Relaxed structures from a DFT study of an O vacancy holding one H in amorphous In-Ga-Zn oxide (In:Ga:Zn = 1:3:2)

They can include metastable forms and reference structures, such as a clean host or a free molecule. Learned potentials proposed many of the starting structures, and made any amorphous part.

A periodic cell (Ga36HIn12O95Zn24, charge +1), relaxed in r2SCAN:
168
Lattice="12.8171 0 0 0 12.8171 0 0 0 12.8171" pbc="T T T"
Ga 3.249 10.236 0.113
O 2.889 12.039 0.331
O 12.495 10.726 0.424
O 4.893 9.448 0.52
Ga 0.004 5.131 0.641
Ga 2.875 5.071 0.717
O 11.724 6.614 0.672
O 6.321 7.054 0.776
Ga 9.725 0.573 0.942
O 12.572 3.266 0.919
Zn 4.449 7.582 0.896
O 5.979 12.202 0.983
In 0.28 8.825 1.134
Ga 4.333 2.718 1.211
Ga 9.349 9.04 1.207
O 2.328 9.541 1.576
Zn 6.231 10.307 1.56
Ga 12.513 12.145 1.649
O 8.288 1.331 1.701
Zn 7.736 3.344 1.666
O 1.42 5.405 1.748
O 8.995 7.267 1.694
O 4.276 4.51 1.762
Zn 2.645 0.125 2.007
O 11.02 9.076 2.023
O 8.105 10.097 2.038
Ga 6.627 0.689 2.063
O 6.008 2.47 2.293
Ga 7.285 6.999 2.335
O 10.797 12.634 2.27
O 0.735 0.65 2.526
O 3.411 1.779 2.503
Ga 0.094 2.39 2.534
In 10.919 6.928 2.621
O 3.831 7.016 2.596
O 8.838 4.299 2.949
O 11.693 5.046 2.944
O 0.445 7.76 2.914
O 6.515 5.472 3.085
O 4.963 10.471 3.091
O 11.172 2.249 3.242
Ga 3.15 10.198 3.169
O 0.015 10.974 3.208
Ga 4.615 5.495 3.426
Ga 2.231 7.465 3.386
Ga 10.479 3.896 3.618
Zn 0.667 5.178 3.66
O 2.667 11.921 3.7
O 6.079 0.379 3.803
O 7.243 8.159 3.795
O 0.944 3.253 3.892
Ga 8.205 9.734 3.898
Ga 10.894 0.567 3.996
In 11.463 9.631 4.061
Ga 5.709 2.191 4.274
Ga 7.645 4.694 4.342
In 2.774 2.536 4.37
O 2.28 5.926 4.439
O 2.608 8.975 4.387
Ga 5.562 11.531 4.448
Ga 0.922 12.006 4.443
O 4.494 3.706 4.498
O 10.535 7.742 4.454
O 9.691 10.523 4.68
O 7.19 10.878 4.903
O 7.255 2.973 4.957
O 12.347 0.255 5.112
O 9.491 0.663 5.139
O 4.876 6.293 5.142
H 2.184 1.141 5.379
O 10.128 4.084 5.412
Zn 6.46 7.385 5.391
O 7.672 5.817 5.749
O 0.002 5.807 5.761
O 4.724 1.399 5.896
Zn 11.66 7.405 5.939
O 12.455 9.249 5.924
Zn 1.641 9.339 6.003
O 4.697 11.24 6.021
O 1.5 11.338 6.118
In 8.613 11.842 6.117
In 8.963 2.404 6.159
Ga 1.79 6.034 6.213
In 3.222 12.591 6.384
In 4.678 4.843 6.536
O 2.573 4.434 6.84
Zn 12.53 1.04 6.888
In 11.646 4.51 6.868
O 2.147 7.663 6.999
O 6.514 8.397 7.024
Zn 8.911 5.634 7.122
O 7.678 1.002 7.195
Zn 5.665 10.104 7.235
Ga 5.909 1.741 7.258
O 11.267 2.443 7.326
Zn 12.119 10.484 7.4
O 10.665 6.513 7.454
O 5.856 3.561 7.582
O 7.399 11.002 7.723
O 10.192 11.175 7.679
O 1.391 1.657 7.842
O 8.985 3.639 7.869
Ga 1.709 3.463 8.226
O 4.604 6.316 8.223
O 12.495 12.402 8.318
Ga 3.316 7.748 8.424
O 0.18 4.478 8.457
O 3.078 12.284 8.453
O 4.044 9.47 8.555
Ga 8.791 10.245 8.6
In 6.467 7.235 8.66
O 12.248 9.034 8.764
O 5.644 1.073 8.931
Ga 10.263 2.704 8.893
Zn 7.143 3.99 8.947
O 7.93 5.801 8.86
Ga 10.944 7.771 8.876
Ga 1.377 0.092 9.044
O 9.212 8.579 9.197
Ga 10.783 12.187 9.262
In 7.699 0.621 9.394
O 9.907 0.992 9.393
O 2.796 3.691 9.709
Zn 4.027 0.721 9.76
O 2.592 6.808 9.831
Ga 3.369 10.736 9.823
Zn 3.95 5.293 9.951
O 8.887 11.527 9.96
Zn 9.45 5.57 10.062
O 7.69 2.625 10.228
O 11.209 6.558 10.232
O 1.549 11.274 10.245
O 10.418 3.876 10.327
Zn 12.392 4.758 10.298
Zn 0.252 9.771 10.382
O 2.242 1.049 10.579
O 11.569 11.145 10.567
O 5.643 4.718 10.715
O 6.341 7.662 10.652
O 4.555 11.917 10.804
O 0.166 2.833 10.956
Zn 8.302 8.427 11.036
Ga 2.02 2.852 11.17
O 3.437 9.488 11.239
O 7.13 0.163 11.415
Ga 1.763 7.027 11.443
Zn 6.188 2.974 11.483
Zn 5.434 9.163 11.452
Zn 9.044 3.025 11.624
O 8.805 6.596 11.591
O 0.754 5.435 11.741
Ga 8.102 11.467 11.657
O 7.274 9.89 11.828
O 0.7 8.484 11.856
Zn 1.468 12.481 11.885
In 6.855 5.896 11.983
Zn 10.685 7.155 12.024
Ga 10.971 10.752 12.208
Ga 5.41 12.81 12.156
O 10.028 9.104 12.271
Ga 12.105 2.073 12.356
O 5.058 1.8 12.508
O 3.236 6.568 12.523
O 10.283 1.886 12.577
O 2.837 3.36 12.735
O 7.611 3.947 12.665
O 12.738 0.41 12.784
O 9.551 11.814 12.773

A periodic cell (Ga36HIn12O95Zn24, charge +1), relaxed in HSE06:
168
Lattice="12.8171 0 0 0 12.8171 0 0 0 12.8171" pbc="T T T"
Ga 3.272 10.246 0.113
O 2.875 12.033 0.322
O 12.473 10.739 0.434
O 4.903 9.44 0.516
Ga 0.003 5.11 0.632
Ga 2.873 5.066 0.724
O 11.663 6.524 0.666
O 6.328 7.041 0.786
Ga 9.71 0.57 0.937
O 12.553 3.256 0.93
Zn 4.457 7.577 0.912
O 5.978 12.216 0.971
In 0.309 8.875 1.144
Ga 4.337 2.719 1.203
Ga 9.363 9.022 1.217
O 2.345 9.56 1.573
Zn 6.229 10.323 1.554
O 8.274 1.322 1.692
Zn 7.74 3.339 1.664
O 1.411 5.363 1.746
O 9.004 7.264 1.72
Ga 12.493 12.158 1.652
O 4.268 4.5 1.77
Zn 2.623 0.117 1.993
O 11.038 9.06 2.018
O 8.11 10.076 2.028
Ga 6.611 0.701 2.059
O 6.005 2.476 2.297
Ga 7.293 6.997 2.343
O 10.785 12.655 2.273
O 0.72 0.653 2.52
O 3.406 1.766 2.469
Ga 0.082 2.391 2.54
In 10.947 6.92 2.608
O 3.833 6.996 2.607
O 0.474 7.749 2.859
O 8.84 4.275 2.962
O 11.694 5.05 2.996
O 6.524 5.467 3.086
O 4.96 10.484 3.086
Ga 3.153 10.203 3.171
O 12.807 10.981 3.216
O 11.175 2.256 3.268
Ga 4.629 5.477 3.424
Ga 2.238 7.462 3.387
Ga 10.479 3.9 3.64
Zn 0.686 5.156 3.658
O 2.648 11.918 3.683
O 6.047 0.389 3.788
O 7.23 8.163 3.794
O 0.963 3.235 3.884
Ga 8.191 9.733 3.884
Ga 10.899 0.576 4.005
In 11.453 9.628 4.058
Ga 5.711 2.187 4.287
In 2.777 2.491 4.325
Ga 7.646 4.682 4.341
O 10.572 7.736 4.432
O 2.603 8.977 4.375
Ga 5.561 11.54 4.441
Ga 0.917 12 4.445
O 4.474 3.667 4.504
O 2.261 5.947 4.458
O 9.682 10.488 4.684
O 7.207 10.925 4.851
O 7.255 2.968 4.968
O 12.354 0.259 5.111
O 4.891 6.238 5.144
O 9.505 0.655 5.163
H 2.212 1.137 5.381
O 10.131 4.062 5.432
Zn 6.463 7.36 5.391
O 7.711 5.825 5.718
O 12.816 5.8 5.792
O 4.748 1.364 5.915
Zn 11.664 7.402 5.935
O 12.456 9.257 5.913
Zn 1.644 9.341 5.998
O 4.701 11.222 6.006
O 1.522 11.347 6.108
In 8.629 11.823 6.099
In 8.958 2.397 6.166
Ga 1.778 6.044 6.228
In 3.242 12.574 6.386
In 4.644 4.822 6.546
Zn 12.532 1.047 6.893
O 2.564 4.46 6.868
In 11.643 4.51 6.877
O 2.145 7.669 7.01
O 6.472 8.355 7.035
Zn 8.916 5.64 7.113
O 7.686 1.01 7.22
Zn 5.665 10.081 7.225
Ga 5.917 1.735 7.272
O 11.277 2.456 7.34
Zn 12.107 10.47 7.405
O 10.667 6.519 7.457
O 5.85 3.561 7.569
O 7.431 10.95 7.655
O 10.207 11.186 7.681
O 1.392 1.67 7.842
O 8.992 3.633 7.865
Ga 1.699 3.47 8.233
O 4.583 6.309 8.229
O 12.501 12.414 8.329
Ga 3.307 7.753 8.436
O 3.081 12.296 8.447
O 0.168 4.472 8.462
O 4.032 9.475 8.564
Ga 8.807 10.255 8.589
In 6.44 7.206 8.667
O 7.924 5.802 8.843
O 12.253 9.028 8.765
Ga 10.269 2.709 8.896
Zn 7.164 3.98 8.914
Ga 10.945 7.775 8.878
Ga 1.383 0.105 9.036
O 5.66 1.094 8.952
O 9.23 8.599 9.195
Ga 10.791 12.197 9.259
In 7.716 0.662 9.408
O 9.921 1.002 9.404
O 2.781 3.699 9.714
Zn 4.028 0.72 9.752
Ga 3.369 10.746 9.828
O 2.595 6.834 9.857
O 8.866 11.552 9.93
Zn 3.936 5.298 9.962
Zn 9.445 5.582 10.052
O 7.7 2.649 10.231
O 11.198 6.567 10.231
O 1.551 11.28 10.233
O 10.413 3.885 10.322
Zn 12.388 4.766 10.301
Zn 0.252 9.777 10.383
O 2.233 1.058 10.569
O 6.343 7.665 10.641
O 11.546 11.134 10.565
O 5.631 4.746 10.745
O 4.552 11.934 10.809
O 0.164 2.841 10.981
Zn 8.299 8.43 11.018
Ga 2.013 2.856 11.172
O 3.448 9.509 11.243
O 7.141 0.172 11.408
Zn 5.441 9.17 11.443
Zn 6.197 3.006 11.483
Ga 1.757 7.032 11.464
Zn 9.056 3.047 11.633
O 8.788 6.599 11.58
Ga 8.107 11.474 11.634
O 0.75 5.444 11.743
O 7.276 9.906 11.788
O 0.695 8.488 11.879
Zn 1.469 12.489 11.875
In 6.855 5.906 11.989
Zn 10.669 7.146 12.028
Ga 5.428 0.013 12.144
Ga 10.96 10.747 12.209
O 10.024 9.101 12.282
Ga 12.099 2.067 12.366
O 5.073 1.814 12.505
O 10.279 1.881 12.58
O 3.218 6.574 12.551
O 2.844 3.365 12.726
O 7.62 3.964 12.669
O 12.736 0.409 12.783
O 9.546 11.818 12.759

A periodic cell (Ga36HIn12O95Zn24, net moment 1 μB), relaxed in r2SCAN:
168
Lattice="12.8171 0 0 0 12.8171 0 0 0 12.8171" pbc="T T T"
Ga 3.257 10.245 0.124
O 2.886 12.043 0.331
O 12.502 10.743 0.412
O 4.897 9.457 0.542
Ga 0.017 5.152 0.558
Ga 2.892 5.086 0.711
O 11.708 6.603 0.667
O 6.336 7.069 0.794
Ga 9.729 0.596 0.939
O 12.534 3.308 0.857
Zn 4.461 7.584 0.911
O 5.989 12.233 1.019
In 0.295 8.85 1.15
Ga 4.341 2.725 1.237
Ga 9.367 9.04 1.226
O 2.342 9.563 1.598
Zn 6.249 10.326 1.563
Ga 12.519 12.155 1.639
O 8.311 1.35 1.732
Zn 7.761 3.372 1.664
O 1.413 5.526 1.661
O 9.015 7.268 1.712
O 4.28 4.52 1.765
Zn 2.671 0.13 2.003
O 11.042 9.083 2.027
Ga 6.648 0.718 2.099
O 8.121 10.098 2.052
O 6.047 2.509 2.295
O 10.813 12.66 2.26
Ga 0.142 2.401 2.434
Ga 7.304 6.998 2.351
O 0.761 0.656 2.47
O 3.54 1.706 2.539
In 10.954 6.925 2.63
O 3.842 7.02 2.614
O 0.462 7.794 2.932
O 8.866 4.303 2.96
O 11.739 5.057 3.002
O 6.536 5.466 3.097
O 4.973 10.517 3.098
Ga 3.168 10.232 3.184
O 0.031 10.968 3.193
O 11.271 2.27 3.265
Ga 4.626 5.487 3.445
Ga 2.251 7.508 3.41
O 1.225 3.322 3.527
Ga 10.507 3.895 3.616
Zn 0.755 5.196 3.576
O 2.668 11.955 3.717
O 6.095 0.425 3.841
O 7.255 8.161 3.807
Ga 8.216 9.734 3.911
Ga 10.917 0.584 3.987
In 11.485 9.625 4.078
Ga 5.712 2.245 4.258
In 2.782 2.399 4.432
Ga 7.67 4.694 4.363
O 10.553 7.752 4.446
O 2.62 9.02 4.408
Ga 0.927 11.98 4.45
O 4.481 3.712 4.506
O 2.28 5.975 4.465
Ga 5.567 11.571 4.466
O 9.703 10.51 4.7
O 7.201 10.908 4.879
O 7.265 2.98 4.982
O 12.35 0.21 5.101
O 9.467 0.665 5.07
O 4.917 6.295 5.15
O 10.181 4.051 5.421
Zn 6.523 7.358 5.417
H 0.384 2.847 5.824
O 7.755 5.813 5.766
O 12.81 5.864 5.837
O 4.684 1.414 5.925
O 12.465 9.287 5.946
Zn 11.606 7.383 5.987
Zn 1.638 9.363 6.031
O 4.704 11.273 6.037
O 1.527 11.381 6.139
In 8.627 11.857 6.104
In 9.005 2.381 6.18
Ga 1.77 6.085 6.239
In 3.225 12.633 6.439
In 12.032 4.035 6.505
In 4.671 4.856 6.546
Zn 12.612 1.077 6.852
O 2.59 4.525 6.916
O 2.187 7.712 7.009
O 6.517 8.41 7.019
Zn 9.068 5.598 7.106
O 7.684 1.007 7.21
Zn 5.67 10.115 7.233
Ga 5.914 1.746 7.272
O 11.084 2.213 7.316
Zn 12.103 10.514 7.421
O 10.56 6.756 7.479
O 5.827 3.561 7.604
O 7.41 11.007 7.687
O 10.194 11.244 7.709
O 1.534 1.588 7.82
O 8.959 3.642 7.872
Ga 1.746 3.434 8.217
O 4.645 6.338 8.24
O 12.52 12.439 8.335
O 0.113 4.28 8.414
Ga 3.363 7.767 8.427
O 3.113 12.239 8.504
O 4.094 9.48 8.585
Ga 8.787 10.306 8.621
In 6.518 7.258 8.661
O 12.251 9.098 8.803
O 5.649 1.057 8.939
Ga 10.261 2.74 8.892
Zn 7.185 4.008 8.894
O 7.95 5.812 8.851
Ga 10.917 7.859 8.899
Ga 1.405 0.072 9.069
O 9.193 8.67 9.28
Ga 10.805 12.27 9.272
In 7.711 0.667 9.429
O 9.915 1.049 9.538
O 2.805 3.697 9.719
Zn 4.043 0.72 9.794
O 2.599 6.832 9.818
Ga 3.394 10.743 9.845
Zn 3.951 5.314 9.95
Zn 9.471 5.625 10.032
O 8.835 11.585 9.972
O 7.659 2.669 10.233
Zn 12.384 4.785 10.212
O 11.222 6.607 10.231
O 10.413 3.914 10.327
O 1.56 11.281 10.284
Zn 0.252 9.802 10.412
O 2.258 1.057 10.598
O 11.55 11.189 10.572
O 6.358 7.698 10.657
O 5.607 4.756 10.774
O 4.581 11.92 10.849
O 0.169 2.836 10.925
Zn 8.298 8.471 11.076
Ga 2.014 2.866 11.175
O 3.446 9.491 11.255
Ga 1.782 7.048 11.435
O 7.137 0.219 11.464
Zn 6.173 3.017 11.492
Zn 5.441 9.18 11.469
Zn 9.04 3.063 11.606
O 8.81 6.624 11.591
O 0.754 5.456 11.665
Ga 8.088 11.504 11.678
O 0.723 8.501 11.879
O 7.264 9.929 11.889
Zn 1.458 12.505 11.904
In 6.865 5.924 11.983
Zn 10.686 7.171 12.021
Ga 5.419 0.026 12.192
Ga 10.963 10.777 12.21
Ga 12.075 2.094 12.305
O 10.034 9.125 12.288
O 5.047 1.831 12.516
O 3.265 6.577 12.505
O 10.262 1.918 12.579
O 7.62 3.975 12.669
O 12.71 0.435 12.763
O 2.803 3.361 12.764
O 9.547 11.833 12.786

A periodic cell (Ga36HIn12O95Zn24, net moment 1 μB), relaxed in HSE06:
168
Lattice="12.8171 0 0 0 12.8171 0 0 0 12.8171" pbc="T T T"
Ga 3.285 10.262 0.123
O 2.881 12.044 0.321
O 12.479 10.757 0.412
Ga 0.019 5.117 0.541
O 4.907 9.448 0.541
Ga 2.9 5.083 0.709
O 11.633 6.478 0.661
O 6.344 7.059 0.813
Ga 9.717 0.591 0.934
O 12.531 3.284 0.877
Zn 4.469 7.582 0.937
O 5.988 12.244 1.007
Ga 4.347 2.728 1.221
In 0.333 8.914 1.164
Ga 9.389 9.018 1.241
O 2.366 9.589 1.593
Zn 6.256 10.339 1.552
Ga 12.501 12.163 1.636
O 8.3 1.336 1.727
Zn 7.772 3.361 1.657
O 1.409 5.466 1.651
O 9.032 7.263 1.745
O 4.285 4.514 1.761
Zn 2.658 0.127 1.99
O 11.071 9.064 2.018
O 8.131 10.073 2.042
Ga 6.633 0.725 2.094
O 6.047 2.513 2.295
O 10.801 12.668 2.259
Ga 7.321 6.996 2.363
O 0.75 0.644 2.47
O 3.528 1.708 2.499
Ga 0.137 2.388 2.451
In 11.003 6.915 2.618
O 3.837 6.989 2.63
O 0.497 7.776 2.867
O 8.875 4.277 2.965
O 11.753 5.058 3.069
O 6.557 5.46 3.102
O 4.979 10.522 3.094
Ga 3.18 10.235 3.185
O 0.018 10.965 3.19
O 11.268 2.264 3.27
Ga 4.657 5.466 3.437
Ga 2.257 7.5 3.422
O 1.222 3.278 3.56
Ga 10.514 3.89 3.625
Zn 0.792 5.156 3.552
O 2.663 11.951 3.696
O 6.06 0.437 3.826
O 7.247 8.162 3.812
Ga 8.206 9.732 3.898
Ga 10.917 0.586 3.99
In 11.48 9.624 4.075
Ga 5.727 2.251 4.26
In 2.803 2.361 4.396
Ga 7.688 4.677 4.362
O 10.601 7.748 4.419
O 2.615 9.023 4.396
Ga 0.93 11.98 4.436
O 4.476 3.685 4.503
O 2.231 5.997 4.5
Ga 5.572 11.577 4.457
O 9.699 10.477 4.7
O 7.224 10.956 4.822
O 7.276 2.971 4.988
O 12.355 0.207 5.089
O 9.478 0.65 5.089
O 4.928 6.247 5.147
O 10.189 4.016 5.426
Zn 6.528 7.331 5.42
O 7.79 5.815 5.737
H 0.408 2.854 5.834
O 4.684 1.389 5.947
O 12.781 5.87 5.941
O 12.468 9.31 5.936
Zn 11.592 7.395 5.998
Zn 1.641 9.37 6.025
O 4.715 11.254 6.022
O 1.555 11.401 6.118
In 8.647 11.834 6.084
In 9.014 2.368 6.191
Ga 1.738 6.097 6.271
In 3.251 12.612 6.441
In 12.037 4.012 6.497
In 4.631 4.848 6.556
Zn 12.614 1.068 6.849
O 2.573 4.545 6.94
O 2.186 7.724 7.023
O 6.475 8.366 7.035
Zn 9.068 5.618 7.105
O 7.686 1.025 7.233
Zn 5.67 10.09 7.225
Ga 5.915 1.747 7.28
O 11.082 2.2 7.314
Zn 12.088 10.503 7.43
O 10.509 6.83 7.481
O 5.824 3.567 7.58
O 7.439 10.959 7.618
O 10.202 11.257 7.713
O 1.532 1.589 7.816
O 8.985 3.65 7.862
Ga 1.727 3.429 8.216
O 4.619 6.333 8.25
O 12.526 12.441 8.344
O 0.083 4.238 8.423
Ga 3.351 7.774 8.442
O 3.117 12.246 8.498
O 4.085 9.486 8.595
Ga 8.793 10.326 8.616
In 6.487 7.23 8.676
Zn 7.213 3.994 8.844
O 7.936 5.812 8.842
O 12.255 9.1 8.811
Ga 10.281 2.748 8.889
Ga 10.905 7.883 8.914
O 5.659 1.086 8.954
Ga 1.41 0.081 9.059
O 9.204 8.711 9.303
Ga 10.812 12.286 9.267
In 7.721 0.711 9.438
O 9.929 1.064 9.542
O 2.784 3.703 9.715
Zn 4.042 0.723 9.784
O 2.596 6.859 9.845
Ga 3.394 10.756 9.848
O 8.8 11.622 9.941
Zn 3.929 5.317 9.962
Zn 9.46 5.638 10.027
O 7.665 2.697 10.228
Zn 12.376 4.793 10.21
O 11.206 6.618 10.227
O 10.408 3.924 10.319
O 1.562 11.289 10.272
Zn 0.25 9.814 10.418
O 2.246 1.067 10.584
O 11.52 11.184 10.57
O 6.356 7.702 10.653
O 5.573 4.789 10.83
O 4.579 11.941 10.852
O 0.164 2.845 10.958
Zn 8.289 8.477 11.074
Ga 2.006 2.872 11.171
O 3.455 9.516 11.259
O 7.145 0.238 11.46
Zn 6.182 3.05 11.488
Ga 1.772 7.056 11.457
Zn 5.444 9.188 11.461
Zn 9.052 3.081 11.607
O 8.787 6.628 11.585
O 0.749 5.465 11.662
Ga 8.085 11.52 11.655
O 0.712 8.506 11.904
O 7.26 9.953 11.858
Zn 1.465 12.516 11.892
In 6.861 5.933 11.998
Zn 10.67 7.155 12.029
Ga 5.434 0.047 12.181
Ga 10.946 10.769 12.208
Ga 12.072 2.084 12.322
O 10.03 9.117 12.302
O 5.062 1.845 12.51
O 3.243 6.595 12.536
O 10.26 1.913 12.584
O 2.816 3.371 12.743
O 7.632 3.988 12.67
O 12.713 0.432 12.764
O 9.538 11.837 12.771

A periodic cell (Ga36HIn12O95Zn24, charge -1), relaxed in r2SCAN:
168
Lattice="12.8171 0 0 0 12.8171 0 0 0 12.8171" pbc="T T T"
Ga 3.236 10.209 0.092
O 2.864 12.001 0.289
O 12.489 10.736 0.41
O 4.885 9.438 0.522
Ga 0.024 5.148 0.578
Ga 2.902 5.075 0.719
O 11.697 6.585 0.668
O 6.335 7.066 0.797
Ga 9.714 0.608 0.934
O 12.546 3.303 0.859
Zn 4.46 7.572 0.936
O 5.954 12.226 0.999
In 0.283 8.85 1.149
Ga 9.353 9.028 1.238
Ga 4.335 2.695 1.264
Zn 6.226 10.326 1.549
O 2.343 9.501 1.566
Ga 12.495 12.145 1.636
O 8.281 1.352 1.701
Zn 7.722 3.382 1.698
O 1.426 5.521 1.676
O 9.012 7.255 1.722
O 4.292 4.495 1.759
Zn 2.651 0.074 1.97
O 11.029 9.073 2.026
Ga 6.615 0.721 2.078
O 8.099 10.09 2.051
O 6.036 2.506 2.329
O 10.792 12.667 2.255
O 0.749 0.635 2.434
Ga 0.161 2.388 2.432
Ga 7.299 6.975 2.357
O 3.534 1.631 2.504
In 10.973 6.912 2.64
O 3.833 6.962 2.618
O 8.887 4.315 2.95
O 0.439 7.777 2.915
O 11.769 5.041 3.009
O 6.54 5.436 3.099
O 4.973 10.479 3.096
Ga 3.171 10.16 3.163
O 12.792 10.962 3.193
O 11.285 2.266 3.267
Ga 2.224 7.448 3.386
O 1.297 3.255 3.506
Ga 4.614 5.41 3.461
Ga 10.52 3.889 3.613
Zn 0.79 5.098 3.598
O 2.612 11.854 3.643
O 6.105 0.391 3.809
O 7.22 8.151 3.799
Ga 8.163 9.734 3.916
Ga 10.919 0.581 3.987
In 11.44 9.618 4.083
Ga 5.735 2.208 4.348
Ga 7.697 4.692 4.368
O 10.525 7.733 4.444
O 2.611 8.954 4.385
In 2.732 2.151 4.474
O 4.437 3.643 4.525
O 2.271 5.947 4.48
Ga 5.532 11.572 4.462
Ga 0.915 11.927 4.463
O 9.659 10.505 4.695
O 7.157 10.891 4.914
O 7.321 2.982 4.987
O 12.35 0.204 5.097
O 9.468 0.669 5.071
O 4.917 6.234 5.153
O 10.185 4.063 5.417
Zn 6.491 7.337 5.409
O 7.784 5.842 5.746
H 0.337 2.878 5.801
O 12.801 5.882 5.849
O 12.438 9.263 5.927
O 4.973 1.386 5.96
Zn 11.594 7.395 5.989
Zn 1.64 9.347 6.009
O 4.613 11.292 6.004
In 8.615 11.866 6.105
In 9.047 2.393 6.208
Ga 1.761 6.093 6.247
O 1.472 11.315 6.15
In 3.171 12.763 6.319
In 12.021 4.062 6.52
In 4.639 4.781 6.531
Zn 12.62 1.111 6.83
O 2.567 4.557 6.972
O 2.179 7.719 7.011
O 6.466 8.424 6.988
Zn 9.065 5.62 7.11
Zn 5.641 10.152 7.174
O 7.799 1.017 7.304
O 11.078 2.226 7.332
Ga 6.037 1.777 7.35
Zn 12.189 10.559 7.381
O 10.556 6.779 7.492
O 5.875 3.603 7.639
O 7.401 10.996 7.676
O 10.204 11.265 7.705
O 1.435 1.668 7.902
O 8.985 3.679 7.904
O 4.634 6.34 8.231
Ga 1.704 3.486 8.265
O 12.536 12.441 8.315
O 0.073 4.338 8.436
Ga 3.36 7.774 8.421
O 3.121 12.312 8.432
In 6.494 7.279 8.634
O 4.086 9.495 8.559
Ga 8.794 10.339 8.616
O 7.957 5.865 8.846
O 12.28 9.125 8.775
Ga 10.282 2.765 8.924
Ga 10.934 7.902 8.891
Ga 1.421 0.109 9.044
O 5.725 1.142 9.031
Zn 7.196 4.061 8.952
O 9.212 8.708 9.283
Ga 10.841 12.28 9.255
In 7.785 0.713 9.5
O 9.991 1.071 9.599
Zn 4.066 0.731 9.744
O 2.797 3.728 9.744
O 2.603 6.844 9.821
Ga 3.4 10.77 9.8
Zn 3.966 5.323 9.936
Zn 9.488 5.666 10.01
O 8.837 11.607 9.979
Zn 12.377 4.816 10.243
O 11.229 6.656 10.235
O 1.576 11.299 10.237
O 7.719 2.717 10.277
O 10.43 3.957 10.354
Zn 0.271 9.813 10.393
O 2.288 1.062 10.601
O 6.357 7.705 10.64
O 11.554 11.178 10.563
O 5.637 4.757 10.75
O 4.602 11.927 10.803
O 0.178 2.844 10.93
Zn 8.296 8.478 11.058
Ga 2.025 2.859 11.185
O 3.449 9.501 11.211
Ga 1.791 7.052 11.44
Zn 5.432 9.184 11.447
O 7.155 0.232 11.5
Zn 6.193 3.02 11.509
O 8.809 6.635 11.585
Zn 9.068 3.135 11.663
O 0.752 5.472 11.683
Ga 8.085 11.502 11.685
O 0.736 8.514 11.874
O 7.256 9.931 11.877
Zn 1.451 12.509 11.874
In 6.866 5.937 11.979
Zn 10.681 7.183 12.029
Ga 5.412 0.032 12.167
Ga 10.957 10.777 12.199
Ga 12.081 2.093 12.303
O 10.019 9.13 12.296
O 5.059 1.837 12.52
O 3.272 6.567 12.507
O 10.269 1.945 12.601
O 12.69 0.418 12.729
O 7.614 4.006 12.702
O 2.799 3.355 12.772
O 9.55 11.84 12.781
